Relaxed structures: C2/m TaAs2(100) on P-6m2 InSe(0001)

2 cells of TaAs2(100) on 4 of InSe(0001), with [010] along [1-100]; the film is strained by +3.5% and +2.4% in the plane and −1.5% along its normal. The learned potential PET-MAD placed the film on the substrate, for up to three pairs of terminations. DFT then relaxed up to 6 Å on each side of the interface, with the rest of the substrate held and the rest of the film rigid, and the same atoms of each slab alone.

The interface (24 As, 32 In, 32 Se and 12 Ta atoms), relaxed in r2SCAN+rVV10:
100
Lattice="0 6.9732 0 -8.0519 0 0 0 0 57.6" pbc="T T F"
Se -8.047 0.007 7.117
Se -4.021 0.007 7.117
Se -6.034 3.493 7.117
Se -2.008 3.493 7.117
In -8.047 2.331 8.388
In -4.021 2.331 8.388
In -6.034 5.817 8.388
In -2.008 5.817 8.388
In -4.026 2.324 11.178
In 0 2.324 11.178
In -6.039 5.811 11.178
In -2.013 5.811 11.178
Se -4.026 0 12.445
Se 0 0 12.445
Se -6.039 3.487 12.445
Se -2.013 3.487 12.445
Se -6.039 1.162 15.567
Se -2.013 1.162 15.567
Se -4.026 4.649 15.567
Se 0 4.649 15.567
In -4.026 0 16.835
In 0 0 16.835
In -6.039 3.487 16.835
In -2.013 3.487 16.835
In -4.026 0 19.623
In 0 0 19.623
In -6.039 3.487 19.623
In -2.013 3.487 19.623
Se -6.039 1.162 20.891
Se -2.013 1.162 20.891
Se -4.026 4.649 20.891
Se 0 4.649 20.891
Se -4.026 0 24.013
Se 0 0 24.013
Se -6.039 3.487 24.013
Se -2.013 3.487 24.013
In -4.026 2.324 25.28
In 0 2.324 25.28
In -6.039 5.811 25.28
In -2.013 5.811 25.28
In -4.026 2.324 28.068
In 0 2.324 28.068
In -6.039 5.811 28.068
In -2.013 5.811 28.068
Se -4.026 0 29.336
Se 0 0 29.336
Se -6.039 3.487 29.336
Se -2.013 3.487 29.336
Se -6.039 1.162 32.458
Se -2.013 1.162 32.458
Se -4.026 4.649 32.458
Se 0 4.649 32.458
In -4.048 0.007 33.72
In -6.039 3.484 33.698
In -1.988 3.489 33.736
In -0.006 6.966 33.72
In -4.201 0.016 36.515
In -5.963 3.531 36.462
In -1.842 3.507 36.546
In -0.135 6.958 36.515
Se -3.915 4.635 37.695
Se -6.264 1.229 37.832
Se -2.171 1.164 37.755
Se -7.82 4.681 37.931
As -4.98 3.048 40.366
As -4.999 6.447 40.368
As -1.709 4.788 40.495
Ta -6.828 1.284 40.648
As -1.501 1.297 40.648
Ta -6.934 4.763 40.658
Ta -2.856 3.05 42.129
Ta -2.852 6.498 42.135
As -0.113 3.052 42.197
As -0.111 6.472 42.198
As -4.939 1.285 42.592
As -4.954 4.772 42.6
As -2.406 1.284 44.173
As -2.402 4.772 44.169
As -7.233 3.02 44.52
As -7.233 6.515 44.519
Ta -4.485 3.027 44.663
Ta -4.487 6.512 44.665
Ta -0.438 1.281 46.122
Ta -0.438 4.768 46.122
As -5.749 1.282 46.226
As -5.749 4.769 46.226
As -2.539 3.027 46.654
As -2.539 6.513 46.654
As -8.015 3.026 48.13
As -8.015 6.512 48.13
As -4.791 1.284 48.525
As -4.791 4.771 48.525
Ta -2.068 1.284 48.707
Ta -2.068 4.77 48.707
Ta -6.121 3.027 49.999
Ta -6.121 6.513 49.999
As -3.396 3.03 50.267
As -3.396 6.516 50.267
As -7.95 1.288 50.538
As -7.95 4.774 50.538

The strained slab of C2/m TaAs2(100) alone (24 As and 12 Ta atoms), relaxed in r2SCAN+rVV10:
36
Lattice="0 6.9732 0 -8.0519 0 0 0 0 24" pbc="T T F"
As -5.167 3.018 6.773
As -5.167 6.504 6.773
As -1.601 1.274 7.078
As -1.601 4.76 7.078
Ta -6.923 1.274 7.424
Ta -6.923 4.76 7.424
Ta -2.919 3.017 8.697
Ta -2.919 6.503 8.697
As -0.228 3.017 8.882
As -0.228 6.504 8.882
As -4.974 1.274 9.23
As -4.974 4.76 9.23
As -2.431 1.274 10.744
As -2.431 4.76 10.744
As -7.263 3.016 11.151
As -7.263 6.503 11.151
Ta -4.504 3.017 11.263
Ta -4.504 6.504 11.263
Ta -0.478 1.273 12.732
Ta -0.478 4.759 12.732
As -5.789 1.274 12.835
As -5.789 4.76 12.835
As -2.58 3.018 13.264
As -2.58 6.505 13.264
As -0.003 3.018 14.74
As -0.003 6.504 14.74
As -4.831 1.276 15.135
As -4.831 4.762 15.135
Ta -2.109 1.275 15.316
Ta -2.109 4.762 15.316
Ta -6.161 3.018 16.609
Ta -6.161 6.505 16.609
As -3.436 3.021 16.877
As -3.436 6.508 16.877
As -7.99 1.279 17.148
As -7.99 4.766 17.148
